Relaxed structures from a DFT study of interstitial H at the Si core of the Frank partial of vacancy type in SiC (P63mc)

They can include metastable forms and reference structures, such as a clean host or a free molecule. Learned potentials proposed many of the starting structures, and made any amorphous part.

The defect in the dipole's cell (C360HSi360, charge +1), relaxed in r2SCAN:
721
Lattice="15.9459 -19.0004 0.0069 16.0182 19.0004 0.1043 0 0 12.3107" pbc="T T T"
C 15.937 -9.074 0.032
Si 19.474 -8.435 0.049
C 21.253 -8.996 0.052
C 14.197 -6.489 0.051
C 19.482 -6.545 0.072
Si 15.982 -5.931 0.068
Si 21.237 -5.866 0.074
C 16.032 -4.06 0.104
C 21.254 -3.996 0.093
C 10.71 -3.709 0.068
Si 17.793 -3.439 0.108
Si 12.549 -3.337 0.103
C 17.873 -1.564 0.146
Si 21.348 -0.926 0.141
C 8.989 2.863 0.12
C 19.481 3.426 0.149
Si 21.231 4.009 0.127
C 10.689 5.604 0.117
Si 7.119 5.746 0.067
C 16.009 5.931 0.123
C 21.271 5.858 0.105
Si 12.457 6.374 0.119
Si 17.766 6.575 0.114
C 7.128 7.654 0.065
C 12.468 8.253 0.097
C 17.769 8.465 0.091
Si 10.66 8.679 0.087
Si 15.991 9.079 0.092
C 10.664 10.562 0.066
C 12.692 -1.512 0.185
Si 10.981 -0.871 0.235
Si 16.129 -0.936 0.158
C 16.121 0.93 0.188
C 21.217 0.911 0.249
Si 14.384 1.55 0.205
Si 19.484 1.557 0.19
C 14.291 3.409 0.162
Si 10.733 3.745 0.154
Si 16.026 4.058 0.151
C 11.043 0.917 0.293
Si 9.223 1.023 0.398
Si 6.358 0.231 1.224
C 4.495 -0.357 1.346
C 8 -3.318 1.407
C 2.63 -2.902 1.446
Si 4.46 -2.305 1.419
Si 0.798 0.324 1.427
C 25.285 0.452 1.37
C 16.787 -16.753 1.471
C 18.62 -14.2 1.521
C 13.234 -14.039 1.503
Si 15.036 -13.487 1.515
Si 20.409 -13.518 1.548
C 15.042 -11.57 1.544
C 9.727 -11.107 1.52
Si 13.287 -10.824 1.538
C 7.946 -8.388 1.503
Si 11.515 -8.148 1.54
C 6.166 -5.674 1.478
Si 7.971 -5.223 1.463
Si 24.243 -1.123 1.545
C 30.901 -0.307 1.54
Si 27.226 0.522 1.483
C 6.351 2.285 1.48
Si 2.669 2.878 1.47
C 20.402 -11.588 1.575
Si 18.61 -10.996 1.563
C 18.6 -9.095 1.582
C 13.266 -8.933 1.556
C 23.925 -8.747 1.602
Si 16.831 -8.457 1.578
Si 22.119 -8.306 1.596
C 16.846 -6.567 1.604
C 22.119 -6.435 1.61
C 11.52 -6.267 1.558
Si 18.611 -5.938 1.613
Si 13.34 -5.833 1.592
Si 23.866 -5.712 1.602
C 18.648 -4.062 1.641
C 13.399 -3.984 1.638
C 23.846 -3.887 1.6
Si 15.182 -3.419 1.649
Si 20.396 -3.406 1.641
Si 9.818 -3.012 1.61
Si 25.507 -2.991 1.593
C 29.115 -2.936 1.569
C 27.373 2.517 1.569
Si 29.201 3.027 1.579
Si 8.039 3.307 1.633
Si 23.872 3.779 1.574
C 8.03 5.218 1.619
C 23.927 5.624 1.597
Si 25.75 5.998 1.602
Si 9.777 6.096 1.647
Si 20.409 6.515 1.644
C 9.797 7.981 1.629
Si 7.983 8.373 1.606
C 15.124 8.423 1.635
C 20.417 8.393 1.623
Si 23.994 8.725 1.611
Si 13.329 8.94 1.632
Si 18.654 9.08 1.626
C 13.321 10.84 1.609
C 18.643 10.977 1.608
Si 11.512 11.295 1.603
Si 22.203 11.417 1.604
Si 16.859 11.634 1.605
C 11.499 13.212 1.59
C 16.843 13.555 1.585
Si 13.222 14.083 1.583
Si 18.641 14.174 1.578
Si 14.979 16.752 1.557
C 15.278 -1.554 1.696
C 20.49 -1.541 1.679
Si 13.549 -0.916 1.723
Si 18.725 -0.938 1.69
C 18.686 0.931 1.744
Si 16.945 1.564 1.729
C 11.679 3.32 1.705
C 16.891 3.44 1.694
C 22.071 3.37 1.682
Si 13.407 3.99 1.696
Si 18.63 4.062 1.688
C 13.371 5.841 1.663
C 18.638 5.934 1.658
Si 15.123 6.537 1.658
C 9.951 -1.18 1.803
C 13.567 0.926 1.755
Si 11.827 1.506 1.807
Si 21.903 1.576 1.802
C 8.765 -0.07 2.046
H 23.307 1.061 2.11
C 7.284 -0.56 2.611
Si 7.182 -2.51 2.901
Si 3.571 0.306 2.918
Si 24.755 1.262 2.935
C 14.048 -16.692 3.009
Si 15.883 -16.096 3.016
C 15.916 -14.172 3.049
Si 12.386 -13.299 3.047
Si 8.848 -7.849 3.042
C 8.834 -5.951 3.02
Si 5.315 -4.946 3.009
C 5.347 -3.003 2.969
C 1.723 -0.325 2.956
C 3.589 2.237 3.001
Si 5.407 2.908 3.027
Si 17.717 -13.555 3.063
C 17.718 -11.636 3.094
C 12.38 -11.389 3.072
Si 15.945 -10.969 3.088
Si 21.266 -10.885 3.122
Si 10.636 -10.571 3.062
C 15.937 -9.074 3.109
C 21.254 -8.995 3.13
C 10.6 -8.681 3.072
Si 14.18 -8.367 3.102
Si 19.475 -8.434 3.127
Si 24.799 -8.043 3.142
C 14.197 -6.489 3.128
C 19.483 -6.544 3.149
C 24.802 -6.168 3.139
Si 15.983 -5.931 3.146
Si 10.662 -5.572 3.096
Si 26.526 -5.275 3.136
C 10.71 -3.709 3.145
Si 22.994 -3.313 3.138
C 26.5 -3.34 3.13
Si 28.17 -2.343 3.105
C 23.166 -1.399 3.114
C 28.079 -0.273 3.051
Si 29.981 0.355 3.078
C 24.682 3.061 3.108
Si 26.573 3.332 3.121
C 5.384 4.871 3.08
C 26.595 5.24 3.141
Si 7.119 5.746 3.145
Si 23.073 6.329 3.145
C 7.128 7.654 3.143
C 23.078 8.201 3.148
C 10.664 10.563 3.144
C 21.305 10.847 3.145
C 15.976 10.981 3.148
Si 14.176 11.55 3.144
Si 19.539 11.588 3.143
C 14.15 13.492 3.125
C 19.53 13.507 3.121
Si 15.932 14.187 3.12
C 15.907 16.116 3.099
Si 17.732 16.75 3.086
Si 21.238 -5.865 3.152
C 16.032 -4.059 3.182
C 21.257 -3.994 3.171
Si 17.794 -3.439 3.187
Si 12.549 -3.337 3.181
C 17.873 -1.563 3.225
Si 16.13 -0.936 3.237
Si 21.358 -0.914 3.22
C 8.989 2.863 3.198
C 14.292 3.409 3.24
C 19.485 3.426 3.233
Si 10.733 3.745 3.232
Si 21.235 4.007 3.236
Si 16.027 4.058 3.23
C 10.689 5.604 3.194
C 16.009 5.931 3.201
C 21.273 5.856 3.186
Si 12.456 6.374 3.197
Si 17.767 6.575 3.194
C 12.468 8.253 3.175
C 17.769 8.465 3.17
Si 10.66 8.68 3.165
Si 21.321 8.959 3.158
Si 15.991 9.079 3.169
C 12.692 -1.512 3.263
Si 10.981 -0.871 3.313
C 16.122 0.93 3.27
Si 14.384 1.55 3.284
Si 19.506 1.557 3.307
C 11.043 0.917 3.371
C 21.259 0.925 3.367
Si 9.223 1.023 3.476
Si 6.357 0.231 4.301
C 4.495 -0.357 4.424
C 16.787 -16.753 4.549
Si 7.971 -5.223 4.541
C 8 -3.318 4.485
C 2.63 -2.902 4.524
Si 4.46 -2.305 4.497
Si 0.798 0.324 4.506
C 25.327 0.432 4.488
Si 2.669 2.878 4.548
C 18.62 -14.2 4.599
C 13.236 -14.038 4.581
Si 15.037 -13.486 4.592
Si 20.409 -13.518 4.626
C 15.043 -11.57 4.621
C 9.731 -11.102 4.599
Si 18.61 -10.996 4.64
Si 13.287 -10.823 4.616
C 13.266 -8.932 4.633
C 7.946 -8.388 4.58
Si 11.515 -8.148 4.617
C 11.52 -6.267 4.635
C 6.166 -5.674 4.555
C 29.116 -2.936 4.648
Si 24.239 -1.119 4.629
C 30.902 -0.307 4.621
Si 27.248 0.52 4.589
C 6.35 2.285 4.558
C 27.378 2.519 4.65
Si 14.98 16.753 4.636
C 20.403 -11.588 4.652
C 18.6 -9.095 4.659
C 23.925 -8.747 4.679
Si 16.831 -8.457 4.655
Si 22.119 -8.306 4.674
C 16.846 -6.567 4.681
C 22.12 -6.435 4.688
Si 18.611 -5.937 4.691
Si 13.34 -5.833 4.67
Si 23.867 -5.712 4.679
C 18.649 -4.062 4.719
C 13.399 -3.984 4.715
C 23.847 -3.888 4.676
Si 15.182 -3.419 4.726
Si 20.398 -3.403 4.718
Si 9.818 -3.012 4.688
Si 25.506 -2.987 4.672
Si 29.203 3.029 4.659
Si 8.039 3.307 4.71
Si 23.873 3.8 4.677
C 8.03 5.218 4.696
C 23.934 5.641 4.67
C 13.371 5.841 4.741
C 18.639 5.934 4.736
Si 25.754 6.005 4.688
Si 9.777 6.096 4.724
Si 15.123 6.537 4.736
Si 20.411 6.515 4.725
C 9.797 7.981 4.707
Si 7.983 8.373 4.684
C 15.124 8.423 4.713
C 20.418 8.393 4.701
Si 23.995 8.725 4.689
Si 13.329 8.94 4.71
Si 18.654 9.08 4.704
C 13.321 10.84 4.687
C 18.643 10.977 4.685
Si 11.512 11.295 4.681
Si 22.203 11.417 4.681
Si 16.859 11.634 4.683
C 11.499 13.212 4.669
C 16.843 13.555 4.662
Si 13.222 14.083 4.661
Si 18.641 14.174 4.655
C 15.278 -1.555 4.774
C 20.496 -1.538 4.755
Si 13.549 -0.917 4.8
Si 18.729 -0.94 4.769
C 13.567 0.925 4.833
C 18.687 0.926 4.83
Si 16.948 1.563 4.809
C 11.679 3.32 4.783
C 16.892 3.439 4.773
C 22.09 3.363 4.767
Si 13.407 3.99 4.774
Si 18.633 4.061 4.771
C 9.951 -1.181 4.881
Si 11.826 1.506 4.885
Si 22.168 1.521 4.947
C 8.765 -0.07 5.123
C 7.283 -0.56 5.689
Si 24.492 1.272 5.942
C 5.347 -3.003 6.046
Si 7.182 -2.51 5.979
C 1.723 -0.325 6.035
Si 3.571 0.306 5.996
C 14.048 -16.692 6.088
Si 15.882 -16.096 6.095
C 15.916 -14.172 6.127
Si 17.717 -13.555 6.141
Si 12.386 -13.296 6.126
Si 10.639 -10.568 6.141
C 10.601 -8.679 6.15
Si 8.848 -7.848 6.12
C 8.833 -5.95 6.098
Si 5.315 -4.946 6.086
C 28.086 -0.273 6.138
C 3.589 2.237 6.079
Si 5.407 2.908 6.105
C 17.718 -11.636 6.172
C 12.384 -11.385 6.15
Si 15.945 -10.969 6.166
Si 21.266 -10.885 6.2
C 15.937 -9.074 6.187
C 21.254 -8.996 6.207
Si 14.179 -8.367 6.18
Si 19.475 -8.435 6.204
Si 24.799 -8.042 6.219
C 14.197 -6.489 6.206
C 19.483 -6.545 6.227
C 24.801 -6.168 6.217
Si 15.983 -5.931 6.224
Si 21.237 -5.866 6.23
Si 10.662 -5.572 6.173
Si 26.525 -5.273 6.215
C 21.256 -3.996 6.248
C 10.71 -3.709 6.223
Si 22.994 -3.318 6.216
C 26.499 -3.338 6.209
Si 28.17 -2.342 6.184
C 23.163 -1.413 6.192
Si 29.981 0.355 6.161
C 24.702 3.09 6.182
Si 26.553 3.326 6.2
C 5.384 4.871 6.158
C 26.603 5.245 6.218
Si 7.119 5.746 6.222
Si 23.073 6.332 6.223
C 7.128 7.654 6.221
C 23.078 8.203 6.226
C 17.768 8.465 6.247
Si 10.66 8.68 6.243
Si 21.322 8.96 6.236
Si 15.991 9.079 6.247
C 10.664 10.563 6.222
C 21.305 10.848 6.223
C 15.976 10.981 6.226
Si 14.176 11.55 6.222
Si 19.539 11.588 6.22
C 14.15 13.492 6.203
C 19.53 13.507 6.199
Si 15.932 14.187 6.198
C 15.907 16.116 6.177
Si 17.732 16.75 6.164
C 16.032 -4.06 6.259
Si 17.794 -3.439 6.264
Si 12.549 -3.337 6.258
C 17.874 -1.565 6.302
C 12.692 -1.512 6.341
Si 16.131 -0.937 6.314
Si 21.361 -0.913 6.302
C 16.122 0.929 6.347
C 8.989 2.863 6.275
C 14.292 3.409 6.317
C 19.491 3.423 6.309
Si 10.732 3.745 6.309
Si 21.244 3.995 6.305
Si 16.027 4.058 6.308
C 10.689 5.604 6.272
C 16.009 5.931 6.279
C 21.275 5.852 6.263
Si 12.456 6.374 6.275
Si 17.767 6.575 6.272
C 12.468 8.253 6.253
Si 10.98 -0.871 6.39
C 11.042 0.917 6.448
C 21.278 0.918 6.443
Si 14.385 1.55 6.362
Si 19.536 1.554 6.373
Si 9.222 1.023 6.553
Si 6.357 0.231 7.379
C 4.495 -0.357 7.502
C 25.268 0.456 7.519
C 16.787 -16.753 7.627
C 6.166 -5.674 7.633
Si 7.971 -5.223 7.619
C 8 -3.318 7.562
C 2.63 -2.902 7.601
Si 4.46 -2.305 7.574
Si 0.798 0.324 7.584
Si 27.2 0.53 7.648
C 6.35 2.285 7.635
Si 2.669 2.878 7.626
C 18.619 -14.2 7.676
C 13.235 -14.038 7.659
Si 15.035 -13.487 7.67
Si 20.409 -13.518 7.704
C 15.043 -11.57 7.699
C 20.402 -11.588 7.73
C 9.732 -11.1 7.676
Si 18.609 -10.996 7.718
Si 13.288 -10.822 7.694
C 18.599 -9.096 7.737
C 13.266 -8.932 7.711
Si 16.831 -8.457 7.733
C 7.946 -8.387 7.658
Si 11.515 -8.147 7.695
C 11.52 -6.266 7.713
Si 13.34 -5.833 7.747
C 29.115 -2.936 7.727
Si 24.234 -1.109 7.704
C 30.902 -0.307 7.7
C 27.37 2.519 7.725
Si 29.195 3.027 7.736
Si 23.878 3.803 7.742
C 23.934 5.646 7.748
C 11.498 13.213 7.747
C 16.843 13.555 7.74
Si 13.221 14.084 7.739
Si 18.641 14.174 7.733
Si 14.979 16.753 7.714
C 23.926 -8.747 7.757
Si 22.119 -8.306 7.751
C 16.845 -6.568 7.759
C 22.119 -6.436 7.765
Si 18.611 -5.938 7.769
Si 23.867 -5.712 7.757
C 18.648 -4.064 7.796
C 13.399 -3.984 7.793
C 23.847 -3.889 7.754
Si 15.182 -3.42 7.804
Si 20.397 -3.405 7.795
Si 9.818 -3.012 7.765
Si 25.503 -2.981 7.751
C 20.493 -1.542 7.833
Si 18.73 -0.939 7.844
Si 8.039 3.307 7.788
C 16.894 3.439 7.849
C 22.093 3.36 7.844
Si 18.636 4.059 7.844
C 8.03 5.218 7.774
C 13.371 5.841 7.818
C 18.64 5.933 7.813
Si 25.756 6.005 7.761
Si 9.777 6.096 7.802
Si 15.123 6.537 7.813
Si 20.412 6.513 7.799
C 9.797 7.981 7.784
Si 7.983 8.373 7.762
C 15.123 8.423 7.79
C 20.418 8.393 7.778
Si 23.996 8.726 7.766
Si 13.329 8.94 7.787
Si 18.655 9.08 7.781
C 13.32 10.84 7.764
C 18.643 10.977 7.763
Si 11.512 11.295 7.759
Si 22.203 11.418 7.759
Si 16.859 11.634 7.761
C 15.277 -1.555 7.85
Si 13.548 -0.917 7.877
C 13.565 0.925 7.909
C 18.695 0.927 7.899
Si 16.954 1.563 7.882
C 11.678 3.32 7.86
Si 13.407 3.99 7.851
C 9.951 -1.181 7.958
Si 11.825 1.506 7.962
Si 22.167 1.516 8.026
C 8.765 -0.07 8.201
C 7.284 -0.56 8.767
Si 24.482 1.273 8.997
C 5.348 -3.003 9.124
Si 7.182 -2.51 9.056
C 1.723 -0.325 9.112
Si 3.571 0.306 9.074
C 14.044 -16.692 9.165
Si 15.879 -16.097 9.172
C 15.915 -14.173 9.205
Si 17.716 -13.555 9.219
Si 12.385 -13.297 9.202
C 17.718 -11.637 9.25
C 12.384 -11.385 9.228
Si 15.944 -10.969 9.244
Si 10.639 -10.568 9.218
C 10.601 -8.679 9.228
Si 8.848 -7.849 9.197
C 8.834 -5.95 9.176
Si 5.315 -4.946 9.164
C 28.066 -0.271 9.204
Si 29.97 0.355 9.234
C 3.589 2.237 9.156
Si 5.407 2.908 9.183
C 5.384 4.871 9.236
Si 17.732 16.75 9.242
Si 21.266 -10.885 9.278
C 15.936 -9.074 9.265
C 21.254 -8.996 9.285
Si 14.179 -8.367 9.258
Si 19.474 -8.435 9.282
Si 24.799 -8.042 9.297
C 14.197 -6.489 9.284
C 19.482 -6.546 9.305
C 24.801 -6.168 9.295
Si 15.982 -5.931 9.301
Si 21.236 -5.867 9.307
Si 10.662 -5.572 9.252
Si 26.524 -5.273 9.292
C 16.031 -4.06 9.337
C 21.255 -3.999 9.326
C 10.71 -3.709 9.301
Si 17.793 -3.44 9.34
Si 12.549 -3.337 9.336
Si 22.992 -3.319 9.293
C 26.497 -3.34 9.286
Si 28.164 -2.338 9.26
C 23.157 -1.419 9.269
C 24.699 3.09 9.258
Si 26.548 3.325 9.273
C 26.602 5.245 9.295
C 10.689 5.604 9.349
Si 7.119 5.746 9.3
C 21.275 5.853 9.34
Si 23.074 6.332 9.298
Si 17.766 6.575 9.347
C 7.128 7.654 9.298
C 23.077 8.204 9.304
C 12.468 8.253 9.33
C 17.768 8.465 9.324
Si 10.66 8.68 9.32
Si 21.322 8.96 9.312
Si 15.991 9.079 9.324
C 10.664 10.562 9.299
C 21.305 10.848 9.3
C 15.976 10.981 9.303
Si 14.176 11.55 9.299
Si 19.539 11.588 9.298
C 14.15 13.492 9.28
C 19.53 13.507 9.276
Si 15.932 14.186 9.276
C 15.907 16.116 9.255
C 17.872 -1.566 9.377
C 12.692 -1.512 9.418
Si 16.129 -0.937 9.39
Si 21.358 -0.916 9.378
C 16.118 0.928 9.418
Si 14.383 1.55 9.436
Si 19.532 1.553 9.444
C 8.989 2.863 9.353
C 14.291 3.409 9.394
C 19.49 3.423 9.386
Si 10.732 3.745 9.387
Si 21.244 3.995 9.375
Si 16.026 4.058 9.383
C 16.009 5.931 9.355
Si 12.456 6.374 9.352
Si 10.981 -0.871 9.468
C 11.043 0.917 9.526
C 21.273 0.916 9.524
Si 9.223 1.023 9.631
Si 6.358 0.231 10.457
C 8 -3.318 10.64
C 4.495 -0.357 10.579
C 25.265 0.454 10.59
C 16.786 -16.753 10.704
C 13.234 -14.039 10.736
Si 15.035 -13.488 10.748
C 7.945 -8.388 10.737
C 6.166 -5.674 10.711
Si 7.971 -5.223 10.696
C 2.63 -2.902 10.679
Si 4.46 -2.306 10.652
Si 0.796 0.324 10.66
Si 27.196 0.529 10.718
C 6.351 2.285 10.713
Si 2.669 2.878 10.703
C 18.619 -14.2 10.754
Si 20.408 -13.518 10.782
C 15.042 -11.571 10.777
C 20.402 -11.588 10.808
C 9.731 -11.101 10.753
Si 18.609 -10.996 10.796
Si 13.287 -10.823 10.771
C 18.599 -9.096 10.815
C 13.266 -8.932 10.789
C 23.925 -8.747 10.835
Si 16.831 -8.458 10.811
Si 22.119 -8.307 10.829
Si 11.515 -8.148 10.774
C 16.845 -6.568 10.837
C 22.119 -6.436 10.843
C 11.52 -6.267 10.791
Si 18.61 -5.939 10.846
Si 13.34 -5.833 10.825
Si 23.866 -5.712 10.835
C 23.845 -3.888 10.833
Si 9.818 -3.012 10.843
Si 25.502 -2.982 10.827
C 29.114 -2.936 10.802
Si 24.232 -1.111 10.774
C 30.898 -0.308 10.774
C 27.368 2.518 10.802
Si 29.193 3.026 10.812
Si 23.877 3.802 10.813
C 23.933 5.644 10.827
Si 25.756 6.004 10.837
Si 7.983 8.373 10.839
Si 23.995 8.724 10.844
C 13.321 10.84 10.842
C 18.643 10.977 10.841
Si 11.512 11.295 10.836
Si 22.203 11.417 10.837
Si 16.859 11.634 10.838
C 11.499 13.212 10.823
C 16.843 13.555 10.818
Si 13.221 14.083 10.816
Si 18.641 14.174 10.811
Si 14.978 16.752 10.79
C 18.647 -4.064 10.874
C 13.399 -3.984 10.871
Si 15.182 -3.419 10.881
Si 20.395 -3.408 10.871
C 15.278 -1.554 10.928
C 20.488 -1.546 10.909
Si 18.724 -0.941 10.919
Si 8.039 3.307 10.866
C 11.678 3.32 10.938
C 16.89 3.439 10.925
C 22.089 3.363 10.92
Si 13.407 3.99 10.928
Si 18.63 4.062 10.915
C 8.03 5.218 10.852
C 13.371 5.841 10.896
C 18.638 5.935 10.889
Si 9.777 6.096 10.88
Si 15.123 6.537 10.891
Si 20.41 6.516 10.873
C 9.797 7.981 10.862
C 15.124 8.423 10.868
C 20.417 8.394 10.855
Si 13.329 8.94 10.865
Si 18.654 9.08 10.859
C 9.951 -1.181 11.036
Si 13.549 -0.916 10.955
C 13.567 0.926 10.987
C 18.675 0.925 10.962
Si 11.826 1.506 11.04
Si 16.94 1.563 10.953
Si 22.159 1.521 11.094
C 8.765 -0.07 11.279
C 7.284 -0.56 11.844
Si 7.182 -2.51 12.134
Si 24.486 1.271 12.061
C 14.045 -16.693 12.241
Si 15.88 -16.097 12.249
Si 5.315 -4.946 12.242
C 5.348 -3.003 12.202
C 1.722 -0.325 12.189
Si 3.571 0.305 12.151
C 3.589 2.237 12.234
C 15.915 -14.173 12.282
Si 17.716 -13.555 12.297
Si 12.384 -13.298 12.279
C 17.718 -11.637 12.327
C 12.383 -11.387 12.305
Si 15.944 -10.969 12.321
Si 10.637 -10.57 12.295
C 10.6 -8.681 12.306
Si 14.179 -8.367 12.335
Si 8.848 -7.849 12.275
C 8.834 -5.951 12.253
Si 10.662 -5.572 12.329
Si 28.166 -2.343 12.336
C 23.156 -1.406 12.349
C 28.07 -0.274 12.276
Si 29.975 0.355 12.309
Si 5.407 2.908 12.26
C 24.697 3.083 12.335
Si 26.549 3.323 12.348
C 5.384 4.871 12.313
C 15.907 16.116 12.332
Si 17.732 16.75 12.319
Si 21.266 -10.885 12.355
Si 24.799 -8.042 12.375
C 24.801 -6.168 12.373
Si 26.525 -5.275 12.368
Si 22.992 -3.317 12.37
C 26.499 -3.341 12.362
C 26.601 5.242 12.373
Si 23.073 6.328 12.376
C 23.078 8.2 12.383
Si 21.321 8.958 12.391
C 21.305 10.847 12.378
C 15.976 10.981 12.381
Si 14.176 11.55 12.377
Si 19.539 11.588 12.376
C 14.15 13.492 12.358
C 19.53 13.507 12.354
Si 15.932 14.186 12.353
